Relaxed surfaces of Ba5Bi5O13 (C2)

Miller indices refer to the conventional cell with roughly a = 11.1 Å, b = 6.2 Å, c = 25.6 Å, beta = 100.7°. A slab's termination, or an adsorbate's site, needn't be the most stable one. Unless it was free, the lattice is the bulk crystal's, which may come from another functional.

A (001) slab (20 Ba, 20 Bi and 52 O atoms), relaxed in r2SCAN+rVV10 with the first 58 atoms held:
92
Lattice="6.0086 0 0 0 11.0187 0 0 0 40.4814" pbc="T T F"
Bi 3.216 0.959 12.744
Bi 0.212 6.469 12.744
O 0.218 4.281 14.009
Ba 3.1 4.54 14.037
O 3.223 9.791 14.009
Ba 0.096 10.049 14.037
O 1.312 1.377 14.09
O 4.316 6.887 14.09
O 4.279 1.819 14.373
O 1.275 7.328 14.373
Bi 5.995 2.604 15.351
Bi 2.99 8.113 15.351
Ba 2.765 0.631 16.441
Ba 5.769 6.14 16.441
O 4.368 3.833 16.478
O 1.364 9.343 16.478
O 5.476 0.671 16.839
O 2.472 6.18 16.839
Bi 2.587 4.244 17.678
Bi 5.592 9.753 17.678
O 2.371 1.904 18.782
O 5.376 7.413 18.782
Ba 5.423 2.341 19.066
O 0.831 4.782 19.144
Ba 2.419 7.85 19.066
O 3.835 10.292 19.144
O 3.829 4.732 19.29
O 0.824 10.242 19.29
Bi 2.438 0.404 20.241
Bi 5.442 5.913 20.241
O 0.824 1.585 21.191
O 3.829 7.094 21.191
O 3.835 1.535 21.338
O 0.831 7.044 21.338
Ba 2.419 3.977 21.416
Ba 5.423 9.486 21.416
O 5.376 4.413 21.699
O 2.371 9.923 21.699
Bi 5.592 2.073 22.803
Bi 2.587 7.582 22.803
O 5.476 0.137 23.643
O 2.472 5.646 23.643
Ba 2.765 0.177 24.04
O 1.364 2.484 24.003
Ba 5.769 5.686 24.04
O 4.368 7.993 24.003
Bi 2.99 3.713 25.13
Bi 5.995 9.223 25.13
O 1.275 4.498 26.109
O 4.279 10.008 26.109
Ba 0.096 1.777 26.444
O 4.316 4.94 26.391
Ba 3.1 7.287 26.444
O 1.312 10.449 26.391
O 3.223 2.036 26.472
O 0.218 7.545 26.472
Bi 0.212 5.358 27.737
Bi 3.216 10.867 27.737
Bi 3.458 8.198 7.982
Ba 0.687 5.736 8.983
O 1.679 8.141 8.988
O 4.084 9.807 9.07
Ba 3.557 1.435 9.247
O 2.322 3.85 9.263
O 4.256 6.777 9.272
O 5.241 3.478 9.529
Bi 0.26 10.068 10.181
Bi 3.732 4.655 10.49
O 1.83 0.402 10.845
O 5.02 0.375 11.375
Ba 3.16 8.339 11.501
Ba 0.486 2.665 11.616
O 1.926 5.867 11.622
O 0.293 8.651 11.803
O 3.274 2.96 11.867
O 3.274 8.867 28.614
O 0.293 3.176 28.678
O 1.926 5.959 28.86
Ba 0.486 9.162 28.865
Ba 3.16 3.488 28.98
O 5.02 0.433 29.106
O 1.83 0.406 29.636
Bi 3.732 7.171 29.991
Bi 0.26 1.758 30.301
O 5.241 8.348 30.952
O 4.256 5.05 31.21
O 2.322 7.977 31.218
Ba 3.557 10.392 31.234
O 4.084 2.02 31.411
O 1.679 3.686 31.493
Ba 0.687 6.09 31.499
Bi 3.458 3.628 32.499

A (103) slab (40 Ba, 40 Bi and 104 O atoms), relaxed in r2SCAN+rVV10 with the first 76 atoms held:
184
Lattice="6.0086 0 0 0 45.4476 0 0 0 27.8467" pbc="T T F"
O 2.371 43.687 12.017
O 3.075 25.718 12.143
O 2.472 34.937 12.147
O 4.008 21.21 12.201
Bi 3.684 23.371 12.182
O 3.223 7.454 12.292
Ba 0.798 16.832 12.325
Bi 2.99 32.506 12.346
Bi 2.587 0.804 12.361
Ba 5.769 3.068 12.352
Bi 3.216 9.977 12.418
Bi 3.767 18.911 12.427
Ba 0.409 25.627 12.392
Bi 3.216 27.845 12.436
Ba 0.096 30.167 12.398
Ba 5.423 39.371 12.362
Bi 2.438 41.635 12.427
Bi 2.99 5.316 12.508
Ba 0.096 7.655 12.457
Ba 0.409 12.196 12.463
Ba 0.798 20.99 12.529
Ba 5.769 34.755 12.503
Bi 2.587 37.019 12.494
Ba 5.423 43.899 12.492
O 3.223 30.369 12.562
O 2.472 2.885 12.708
O 3.075 12.105 12.711
Bi 3.684 14.452 12.672
O 4.008 16.612 12.654
O 2.371 39.583 12.837
O 2.216 23.091 13.582
O 5.082 27.649 13.582
O 1.275 32.634 13.594
O 4.368 36.712 13.724
O 1.312 9.597 13.775
O 0.831 0.46 13.884
O 2.096 18.815 13.904
O 5.101 23.633 13.943
O 0.824 42.111 13.867
O 3.829 0.338 13.98
O 3.835 41.989 13.963
O 1.364 5.736 14.123
O 4.316 32.851 14.071
O 4.279 9.815 14.252
O 2.078 14.8 14.264
O 5.22 19.358 14.265
O 5.376 2.865 15.009
O 0.07 30.344 15.135
O 5.476 39.564 15.139
O 1.004 25.836 15.193
Bi 0.68 27.997 15.174
Ba 2.765 7.694 15.344
O 0.218 12.08 15.284
Ba 3.802 21.459 15.317
Bi 5.995 37.132 15.338
Bi 5.442 0.814 15.419
Bi 5.592 5.43 15.353
Ba 3.1 12.282 15.449
Bi 0.212 14.604 15.41
Bi 0.762 23.537 15.419
Ba 3.413 30.253 15.384
Bi 0.212 32.471 15.428
Ba 3.1 34.793 15.39
Ba 2.419 43.997 15.354
Ba 2.419 3.078 15.484
Bi 5.995 9.943 15.5
Ba 3.413 16.822 15.455
Ba 3.802 25.616 15.521
Ba 2.765 39.381 15.495
Bi 5.592 41.645 15.486
O 1.004 21.239 15.646
O 0.218 34.995 15.554
O 5.476 7.511 15.7
O 0.07 16.731 15.703
Bi 0.68 19.078 15.664
O 5.376 44.21 15.829
O 1.913 5.452 8.416
O 1.711 37.106 8.437
O 1.673 41.585 8.386
O 4.451 14.457 8.473
O 3.542 0.693 8.622
O 3.97 10.028 8.905
Bi 0.546 23.34 9.081
Bi 0.608 18.884 9.228
Bi 5.954 32.661 9.24
Bi 5.805 41.493 9.234
Bi 5.456 0.592 9.332
Ba 2.9 3.088 9.304
Bi 0.344 14.423 9.295
Bi 0.122 27.954 9.307
Bi 5.835 37.162 9.281
O 0.143 3.231 9.442
Bi 5.942 9.955 9.421
O 4.511 23.406 9.403
O 5.895 30.011 9.386
O 5.711 39.335 9.444
Ba 2.618 39.361 9.442
Ba 2.724 43.595 9.416
Bi 0.191 5.312 9.515
Ba 3.143 7.451 9.521
O 0.328 21.079 9.471
Ba 2.751 35.163 9.537
O 5.9 7.403 9.649
Ba 3.336 12.444 9.565
Ba 3.549 21.084 9.559
Ba 3.204 25.617 9.605
O 0.432 12.05 9.681
Ba 3.536 16.45 9.685
O 0.621 16.639 9.657
O 0.53 25.508 9.702
Ba 3.223 30.3 9.735
O 1.954 32.462 9.708
O 5.885 34.676 9.775
O 5.564 43.997 9.752
O 4.732 18.777 10.052
O 4.288 5.106 10.57
O 4.481 27.839 10.685
O 1.647 28.138 10.697
O 1.77 23.132 10.818
O 3.771 37.367 10.897
O 3.825 41.374 10.928
O 1.842 18.966 10.983
O 5.056 32.165 11.071
O 0.721 41.418 11.149
O 4.681 1.06 11.245
O 5.387 14.376 11.171
O 2.325 14.613 11.171
O 0.702 37.186 11.202
O 1.245 5.35 11.319
O 5.36 10.006 11.446
O 2.355 32.443 16.4
O 4.249 37.099 16.528
O 3.707 5.263 16.645
O 1.677 41.389 16.601
O 3.725 1.031 16.698
O 5.329 27.836 16.675
O 2.382 28.073 16.676
O 2.052 10.284 16.776
O 0.82 1.075 16.919
O 0.766 5.082 16.95
O 4.846 23.483 16.863
O 4.774 19.317 17.028
O 4.651 14.311 17.15
O 1.476 14.61 17.162
O 1.284 37.343 17.277
O 1.728 23.672 17.795
O 2.88 7.773 18.072
O 4.959 9.987 18.139
Ba 0.219 12.149 18.111
O 3.534 16.941 18.145
O 2.56 43.899 18.094
Ba 0.2 16.832 18.241
O 3.626 25.81 18.19
Ba 0.532 25.999 18.162
O 3.437 30.399 18.166
O 2.896 35.046 18.198
Ba 5.755 7.286 18.31
Ba 0.544 21.365 18.288
Ba 0.332 30.005 18.282
Ba 0.138 34.998 18.326
Bi 3.196 37.137 18.332
O 2.707 3.113 18.402
Ba 5.622 3.088 18.404
O 1.506 19.043 18.443
O 3.332 21.369 18.376
Bi 2.937 32.493 18.426
O 3.147 39.218 18.404
Ba 5.728 44.301 18.431
O 2.891 12.438 18.461
Bi 3.126 14.495 18.54
Ba 5.905 39.361 18.542
Bi 2.452 41.857 18.515
Bi 2.801 0.956 18.613
Bi 2.83 5.287 18.565
Bi 2.95 9.788 18.607
Bi 3.612 23.565 18.619
Bi 3.348 28.026 18.552
Bi 3.55 19.108 18.766
O 0.966 32.421 18.942
O 0.538 41.756 19.225
O 4.715 5.343 19.409
O 1.447 27.992 19.374
O 4.917 36.996 19.431
O 4.677 0.864 19.46

A (112) slab (30 Ba, 30 Bi and 78 O atoms), relaxed in r2SCAN+rVV10 with the first 53 atoms held:
138
Lattice="6.2753 0 0 1.271 27.8933 0 0 0 29.7154" pbc="T T F"
O 3.874 24.447 12.265
Bi 4.896 26.273 12.259
O 3.413 21.612 12.48
Bi 2.064 23.21 12.576
O 7.054 24.862 12.568
Ba 2.303 13.371 12.666
O 6.678 21.92 12.671
Bi 5.364 20.025 13.124
Ba 5.47 10.03 13.358
O 7.119 18.897 13.464
O 2.741 10.198 13.59
O 5.796 7.192 13.736
O 4.151 18.326 13.775
O 2.318 4.294 13.911
Ba 2.357 7.38 13.912
O 6.856 15.553 13.915
Ba 5.895 4.357 14.001
Bi 2.293 16.938 13.993
O 0.478 1.436 14.154
Ba 3.12 1.457 14.228
O 3.654 15.281 14.258
O 4.404 26.514 14.375
Ba 1.708 26.489 14.504
Bi 5.578 13.677 14.591
Ba 5.21 23.461 14.621
O 2.388 23.357 14.651
O 1.079 12.496 14.881
O 5.198 20.835 15.047
Ba 2.335 20.517 15.167
O 4.283 12.07 15.348
O 0.787 9.156 15.551
Bi 2.498 10.655 15.572
Ba 5.505 17.206 15.823
O 4.568 3.052 15.927
O 3.728 6.052 15.883
Bi 5.629 7.491 15.942
O 3.927 9.068 16.034
O 4.945 0.071 16.14
Bi 2.564 4.394 16.183
O 0.825 5.716 16.225
Bi 6.208 1.755 16.437
O 6.65 25.037 16.408
O 5.824 14.491 16.539
Ba 2.501 14.07 16.62
Bi 4.705 26.572 16.685
O 1.85 0.145 16.78
O 7.272 21.99 16.933
Bi 2.02 23.815 16.926
O 6.812 19.154 17.148
Bi 5.463 20.752 17.243
O 4.178 22.405 17.236
Ba 5.702 10.914 17.334
O 3.801 19.462 17.338
Ba 5.223 15.009 7.505
O 2.81 14.825 7.928
Bi 4.822 25.567 7.891
O 3.504 27.03 8.303
O 3.559 23.959 8.365
Bi 2.22 22.254 8.499
O 5.634 12.716 8.554
Ba 2.145 12.398 8.735
Bi 5.249 19.41 8.858
O 2.496 9.67 9.044
O 6.276 16.532 9.119
O 5.219 7.106 9.243
O 3.743 20.988 9.173
Ba 2.577 6.952 9.342
O 6.858 20.592 9.333
Ba 5.293 9.69 9.373
O 3.244 3.955 9.504
Ba 5.834 3.809 9.617
Bi 2.007 16.056 9.578
Ba 3.001 1.233 9.69
O 5.697 1.266 9.783
O 5.597 25.498 9.803
Ba 1.902 25.895 10.045
O 1.75 23.137 10.313
O 1.381 14.272 10.418
Bi 5.409 13.176 10.589
Ba 5.255 22.854 10.579
O 3.751 11.832 10.808
O 4.863 18.863 10.758
O 1.111 5.621 11.133
Bi 2.29 9.96 11.233
O 6.653 11.689 11.211
O 0.496 8.558 11.318
Ba 2.247 19.579 11.251
O 1.385 2.619 11.442
Bi 5.54 6.857 11.419
O 3.781 8.435 11.473
Bi 2.776 4.238 11.684
O 3.28 27.496 11.706
Bi 6.144 1.179 11.914
O 2.432 16.779 11.892
Ba 5.332 16.634 11.986
O 4.629 2.692 12.152
Bi 2.347 17.627 17.782
Ba 2.558 7.658 17.992
O 4.138 16.313 18.09
O 6.171 8.392 18.167
O 0.967 15.983 18.285
O 2.881 4.842 18.417
Ba 5.792 5.031 18.591
O 3.999 13.344 18.616
Bi 5.593 14.65 18.618
O 5.766 1.54 18.741
Ba 3.02 2.077 18.717
O 5.156 26.883 18.888
Ba 1.581 26.956 18.886
O 0.719 13.162 18.961
Ba 5.205 23.996 19.142
O 1.647 23.596 19.196
Ba 2.417 20.841 19.319
O 5.934 20.889 19.379
Bi 2.505 11.321 19.513
O 4.349 10.267 19.669
O 2.095 18.189 19.693
O 4.242 6.785 19.807
Ba 5.557 17.918 19.863
O 1.112 6.637 19.997
O 1.196 3.532 20.111
Bi 5.863 8.26 20.217
O 1.849 0.492 20.406
O 4.482 3.492 20.407
O 0.97 10.228 20.402
Ba 2.549 14.878 20.402
Bi 2.759 5.273 20.513
O 3.401 25.456 20.546
O 5.359 15.25 20.585
Bi 6.085 2.206 20.762
O 3.863 22.481 20.856
O 6.649 25.487 20.885
Bi 4.651 27.096 20.939
Ba 5.543 12.052 21.083
O 2.865 12.522 21.167
Bi 1.922 24.158 21.218
O 4.27 19.546 21.363
Bi 5.339 21.212 21.447

A (10-2) slab (30 Ba, 30 Bi and 78 O atoms), relaxed in r2SCAN+rVV10 with the first 66 atoms held:
138
Lattice="6.0086 0 0 0 29.931 0 0 0 29.8216" pbc="T T F"
O 2.371 3.471 12.43
Ba 3.802 17.924 12.443
O 5.476 5.771 12.512
O 3.223 9.178 12.547
Ba 0.409 21.052 12.539
Ba 3.1 24.039 12.534
Ba 2.419 0.127 12.649
Ba 5.423 2.99 12.629
O 0.07 11.75 12.642
O 4.008 14.802 12.607
O 3.075 21.298 12.636
Ba 5.769 26.926 12.574
Ba 2.765 6.122 12.704
Ba 0.096 9.009 12.744
Ba 3.413 11.996 12.74
O 1.004 18.246 12.672
O 0.218 23.869 12.731
Ba 0.798 15.124 12.835
O 2.472 27.277 12.766
O 5.376 29.577 12.849
O 3.829 1.452 14.475
O 5.22 16.815 14.514
O 5.082 19.807 14.527
O 4.368 25.652 14.498
O 0.831 1.544 14.599
O 1.312 7.638 14.65
O 2.096 13.492 14.775
Bi 0.68 18.206 14.832
Bi 3.216 20.947 14.755
Bi 2.587 26.874 14.838
Bi 5.442 0 14.911
Bi 5.995 5.904 14.948
O 4.279 7.155 14.854
Bi 3.767 14.965 14.911
Bi 5.995 24.027 14.874
Bi 2.587 3.057 14.984
Bi 0.68 11.725 14.99
O 2.096 16.439 15.047
O 4.279 22.776 14.968
Bi 3.216 8.984 15.067
O 1.312 22.293 15.172
O 0.831 28.387 15.223
O 4.368 4.279 15.324
O 5.082 10.124 15.294
O 5.22 13.116 15.307
O 3.829 28.479 15.347
O 5.376 0.354 16.973
Ba 0.798 14.807 16.986
O 2.472 2.654 17.055
O 0.218 6.062 17.09
O 1.004 11.685 17.15
Ba 3.413 17.935 17.082
Ba 0.096 20.922 17.077
Ba 2.765 23.809 17.117
Ba 5.769 3.005 17.247
O 3.075 8.633 17.186
O 4.008 15.129 17.215
O 0.07 18.181 17.179
Ba 5.423 26.941 17.192
Ba 2.419 29.804 17.172
Ba 3.1 5.892 17.287
Ba 0.409 8.879 17.283
O 3.223 20.753 17.275
O 5.476 24.16 17.309
Ba 3.802 12.007 17.379
O 2.371 26.46 17.392
Ba 3.249 24.185 8.105
O 6.005 24.608 8.072
O 4.233 21.742 8.199
Ba 0.131 27.046 8.216
O 2.775 27.041 8.175
O 5.42 0.234 8.253
O 2.302 2.635 8.347
Ba 0.609 20.882 8.342
Ba 2.525 0.15 8.361
Ba 5.488 2.909 8.466
O 1.833 22.768 9.777
O 0.895 4.511 9.986
O 2.291 19.775 9.97
Bi 0.107 24.019 10.134
O 4.154 4.284 10.223
Bi 3.683 21.235 10.248
O 1.256 28.689 10.2
Bi 2.921 27.112 10.327
Bi 2.464 3.147 10.362
Bi 3.12 9.217 10.442
Bi 5.463 29.889 10.381
Bi 5.78 6.192 10.477
O 1.339 10.253 10.537
O 4.353 10.904 10.508
Bi 3.621 14.879 10.549
Bi 0.745 17.911 10.461
O 5.358 19.791 10.47
O 4.141 25.327 10.462
O 1.195 25.847 10.486
O 3.646 1.381 10.596
Bi 0.321 12.051 10.561
O 0.676 1.651 10.67
O 2.284 16.381 10.944
O 5.254 16.498 10.873
O 1.395 7.372 11.014
O 2.008 13.425 11.091
O 2.008 16.506 18.731
O 1.395 22.559 18.807
O 5.254 13.433 18.949
O 2.284 13.55 18.878
O 0.676 28.28 19.152
O 3.646 28.55 19.225
O 1.195 4.084 19.336
Bi 3.621 15.052 19.272
Bi 0.321 17.88 19.261
O 4.353 19.027 19.314
O 1.339 19.678 19.284
Bi 5.78 23.739 19.344
Bi 5.463 0.042 19.441
O 4.141 4.604 19.359
O 5.358 10.14 19.352
Bi 0.745 12.02 19.36
Bi 3.12 20.714 19.379
Bi 2.921 2.819 19.494
Bi 2.464 26.784 19.459
O 1.256 1.242 19.622
Bi 3.683 8.696 19.574
O 4.154 25.647 19.599
Bi 0.107 5.912 19.687
O 0.895 25.42 19.836
O 2.291 10.156 19.852
O 1.833 7.163 20.044
Ba 5.488 27.022 21.356
Ba 0.609 9.049 21.479
O 2.302 27.296 21.475
Ba 2.525 29.781 21.461
Ba 0.131 2.885 21.606
O 2.775 2.89 21.647
O 4.233 8.189 21.623
O 5.42 29.697 21.568
O 6.005 5.323 21.749
Ba 3.249 5.746 21.717

A (103) slab (40 Ba, 40 Bi and 104 O atoms), relaxed in r2SCAN+rVV10 with the first 76 atoms held:
184
Lattice="6.0086 0 0 0 45.4476 0 0 0 27.7294" pbc="T T F"
O 5.376 29.808 11.959
O 1.004 7.332 12.142
Bi 0.68 9.492 12.124
O 0.07 11.839 12.085
O 5.476 21.059 12.088
O 0.218 39.023 12.234
Ba 3.802 2.954 12.267
Ba 3.413 11.749 12.333
Ba 3.1 16.289 12.34
Bi 5.995 18.628 12.288
Ba 2.419 25.492 12.304
Bi 5.592 32.373 12.302
Ba 2.765 34.637 12.293
Bi 0.762 5.033 12.369
Bi 0.212 13.967 12.378
Ba 2.765 20.877 12.444
Bi 5.592 23.141 12.435
Bi 5.442 27.757 12.369
Ba 2.419 30.021 12.434
Bi 5.995 36.886 12.45
Ba 3.1 39.225 12.398
Bi 0.212 41.547 12.36
Ba 3.413 43.765 12.405
Ba 3.802 7.112 12.471
O 0.218 16.491 12.504
Bi 0.68 0.574 12.614
O 1.004 2.734 12.595
O 5.476 34.455 12.649
O 0.07 43.674 12.653
O 5.376 25.705 12.779
O 5.22 9.212 13.523
O 2.078 13.77 13.524
O 4.279 18.756 13.536
O 1.364 22.834 13.666
O 4.316 41.167 13.717
O 5.101 4.937 13.845
O 3.829 28.232 13.808
O 3.835 32.029 13.825
O 2.096 9.755 13.884
O 0.831 28.111 13.904
O 0.824 31.907 13.921
O 1.312 18.973 14.013
O 4.368 37.306 14.064
O 5.082 0.922 14.206
O 2.216 5.48 14.206
O 1.275 41.384 14.194
O 2.371 34.435 14.951
O 4.008 11.958 15.134
Bi 3.684 14.118 15.116
O 3.075 16.465 15.077
O 2.472 25.685 15.08
O 3.223 43.649 15.226
Ba 0.798 7.58 15.259
Ba 0.409 16.375 15.325
Ba 0.096 20.915 15.332
Bi 2.99 23.254 15.28
Ba 5.423 30.119 15.296
Bi 2.587 36.999 15.294
Ba 5.769 39.263 15.285
Bi 3.216 0.725 15.352
Ba 0.409 2.944 15.397
Bi 3.767 9.659 15.361
Bi 3.216 18.593 15.37
Ba 5.769 25.503 15.436
Bi 2.587 27.767 15.427
Bi 2.438 32.383 15.361
Ba 5.423 34.647 15.426
Bi 2.99 41.512 15.442
Ba 0.096 43.851 15.39
Ba 0.798 11.738 15.463
O 3.223 21.117 15.496
O 3.075 2.853 15.645
Bi 3.684 5.2 15.606
O 4.008 7.36 15.587
O 2.472 39.081 15.641
O 2.371 30.331 15.771
O 0.708 23.043 8.23
O 4.689 27.774 8.349
O 5.141 36.79 8.378
O 1.464 0.351 8.472
O 0.717 32.224 8.539
O 0.869 41.366 8.883
Bi 3.457 9.403 9.013
Bi 2.763 18.579 9.063
Bi 3.716 4.917 9.176
O 2.611 25.273 9.16
Bi 2.807 27.758 9.189
Bi 3.394 0.358 9.267
O 1.4 9.481 9.297
Bi 2.971 14.063 9.286
O 2.539 16.381 9.279
Ba 5.775 29.814 9.337
Bi 2.59 32.176 9.309
Bi 3.245 36.7 9.257
Bi 2.878 41.295 9.331
O 3.359 7.339 9.446
Bi 2.372 23.224 9.383
Ba 5.558 25.518 9.372
Ba 5.987 34.644 9.37
Ba 0.598 7.103 9.492
Ba 0.189 11.672 9.531
Ba 5.543 21.123 9.452
Ba 0.158 38.797 9.491
Ba 0.326 43.785 9.53
Ba 0.623 2.423 9.614
O 3.882 2.888 9.615
O 2.993 11.928 9.635
Ba 5.88 16.397 9.642
O 0.786 18.729 9.604
O 2.676 21.101 9.578
O 3.3 34.542 9.6
O 2.644 29.925 9.683
O 3.076 39.238 9.785
O 3.635 43.758 9.76
O 1.83 4.88 10.018
O 1.166 14.125 10.442
O 4.077 23.334 10.666
O 4.584 9.6 10.779
O 4.303 14.352 10.843
O 3.815 18.429 10.836
O 1.269 36.516 10.785
O 4.915 5.229 10.935
O 0.819 27.421 10.861
O 1.024 23.534 10.976
O 3.762 27.362 11.043
O 2.422 0.653 11.148
O 5.332 0.762 11.136
O 1.729 32.464 11.218
O 4.274 36.928 11.197
O 2.299 41.689 11.368
O 5.303 18.451 16.362
O 1.269 23.212 16.532
O 4.734 27.676 16.512
O 2.327 13.93 16.593
O 5.426 14.039 16.581
O 0.758 32.777 16.687
O 1.911 9.463 16.795
O 4.029 36.605 16.754
O 1.299 0.34 16.887
O 4.273 23.623 16.945
O 3.823 32.719 16.868
O 0.811 41.71 16.894
O 1.58 5.092 16.95
O 1.072 36.806 17.064
O 4.17 0.568 17.287
O 4.835 9.812 17.712
O 0.072 20.902 17.944
O 0.63 16.382 17.97
O 5.648 30.215 18.047
O 5.997 2.764 18.094
O 0.877 11.804 18.115
Ba 3.627 12.269 18.115
O 0.295 25.598 18.13
O 3.79 41.411 18.126
Ba 2.876 43.743 18.087
Ba 3.194 3.02 18.198
Ba 3.603 7.589 18.238
Ba 3.33 16.355 18.2
Ba 3.163 21.343 18.238
O 5.68 39.039 18.151
O 0.355 7.353 18.284
Bi 5.376 36.916 18.346
Ba 2.539 39.017 18.277
Bi 5.976 0.629 18.444
O 4.405 5.211 18.433
Bi 5.882 18.845 18.398
Ba 2.982 25.496 18.359
Bi 5.595 27.963 18.42
Ba 2.771 30.325 18.393
Ba 2.554 34.622 18.358
Bi 0.39 14.334 18.462
Bi 0.241 23.44 18.472
Bi 5.811 32.381 18.541
O 5.543 43.758 18.451
Bi 0.711 9.775 18.554
O 5.615 34.866 18.57
Bi 0.453 5.289 18.716
Bi 5.767 41.561 18.666
O 3.874 18.773 18.847
O 3.721 27.915 19.19
O 4.469 14.341 19.257
O 2.136 23.349 19.352
O 1.685 32.366 19.381
O 3.713 37.097 19.499

A (20-3) slab (30 Ba, 30 Bi and 78 O atoms), relaxed in r2SCAN+rVV10 with the first 56 atoms held:
138
Lattice="6.0086 0 0 -3.0043 27.1965 0 0 0 30.7065" pbc="T T F"
Bi 0.212 22.941 12.273
O -1.692 24.337 12.459
O 2.472 7.603 12.597
Ba -0.24 7.981 12.728
O 2.216 18.826 12.726
Bi 3.684 20.251 12.807
O 5.376 5.322 12.9
Ba 2.419 4.881 13.177
O -0.908 18.545 13.314
Bi 0.762 17.069 13.426
O -0.908 15.594 13.538
Ba 5.423 2.061 13.675
O 2.371 1.62 13.952
Bi 3.684 13.888 14.045
O 2.216 15.312 14.126
Ba -0.24 26.157 14.124
O 2.472 26.535 14.255
O 4.316 9.801 14.393
Bi 0.212 11.198 14.579
O 2.078 12.36 14.613
Ba 3.1 23.304 14.567
O 1.275 9.359 14.675
O 0.218 23.17 14.79
Bi 2.99 8.141 14.976
Ba 0.409 20.36 15.07
O 3.075 20.618 15.125
O 0.824 3.672 15.253
O 3.835 3.785 15.36
Bi -0.417 5.341 15.487
Ba 3.802 17.26 15.498
O 1.364 6.602 15.618
O 1.004 17.616 15.67
Bi 2.438 2.314 15.926
O 4.008 14.209 16.181
O -1.64 25.222 16.233
Ba 0.798 14.565 16.353
Bi 2.587 26.484 16.364
O 3.835 0.843 16.491
O 0.824 0.955 16.598
O 0.07 11.206 16.726
Ba 3.413 11.464 16.781
Bi -0.014 23.683 16.875
O 3.223 8.655 17.062
O -0.927 19.464 17.239
O -1.73 22.465 17.177
Ba 0.096 8.521 17.285
Bi 3.216 20.627 17.273
O 1.312 22.023 17.459
O -0.532 5.289 17.597
Ba 2.765 5.667 17.728
O -0.789 16.512 17.726
Bi 0.68 17.937 17.807
O 2.371 3.008 17.9
Ba 5.423 2.567 18.177
O 2.096 16.231 18.314
Bi 3.767 14.755 18.426
O 2.829 6.795 8.291
Ba -0.721 7.052 8.426
Bi 3.621 19.435 8.597
O 2.172 20.927 8.704
O 5.165 4.075 8.952
Ba 2.337 4.328 8.995
Bi 0.656 16.369 9.158
O 2.652 1.471 9.291
O 2.34 17.992 9.317
Ba 5.358 1.492 9.438
O -0.679 17.859 9.443
Bi 3.508 13.461 9.644
O -0.853 14.866 9.811
Ba 0.141 25.542 9.835
O 2.791 25.61 9.805
Bi 0.228 10.593 9.947
Ba 3.128 22.795 10.038
O 1.766 11.99 10.111
O 0.113 23.122 10.177
Bi 2.586 7.659 10.343
O 4.521 8.624 10.343
O 0.699 6.088 10.388
O -1.264 11.963 10.429
Ba 0.777 19.758 10.545
O -1.904 20.167 10.607
O 3.57 5.787 10.726
Bi 5.328 4.661 10.97
O 1.076 16.32 11.228
O 0.736 3.116 11.3
Ba 3.762 16.79 11.337
Bi 2.461 1.531 11.406
O 4.239 0.287 11.53
O 3.814 3.131 11.556
O 3.147 13.937 11.634
Ba 0.503 13.8 11.808
Bi 2.959 26.002 11.92
O 0.449 10.393 11.993
Ba 3.103 10.712 12.205
O 2.113 21.84 12.341
O 1.28 24.764 12.303
O -0.423 13.428 18.672
O 2.456 13.013 18.81
Ba -0.507 27.15 18.827
O 2.674 27.141 18.867
Bi 0.583 11.682 19.031
Ba 2.862 23.896 19.131
O 4.868 10.307 19.214
O 4.473 7.472 19.447
Bi 3.061 9.072 19.422
O -0.611 23.573 19.496
O 1.454 7.524 19.581
Ba 0.109 21.071 19.594
O 3.398 21.104 19.681
Bi -0.164 5.897 19.939
Ba 3.505 18.107 20.068
O 4.098 4.704 20.167
O 0.091 17.662 20.362
O 1.087 25.62 20.402
O 3.701 1.79 20.5
Bi 2.296 3.273 20.452
Ba 0.798 15.06 20.569
O 0.597 2.017 20.658
O 4.155 14.997 20.8
O -1.816 25.748 20.798
Bi 2.595 27.089 20.939
O 0.595 11.743 21.132
O 1.556 22.778 21.159
Ba 3.345 12.194 21.276
O 1.748 19.764 21.445
Bi -0.128 24.279 21.364
Ba -0.07 9.142 21.47
O 3.259 9.19 21.569
O -1.216 19.753 21.749
Bi 3.099 21.325 21.743
Ba 2.95 6.493 21.894
O -0.352 6.462 21.997
O 2.28 16.894 22.036
Ba 5.1 3.284 22.317
Bi 0.367 18.45 22.268
O 2.563 3.908 22.457
O 2.274 13.969 22.691
Bi 3.574 15.505 22.778
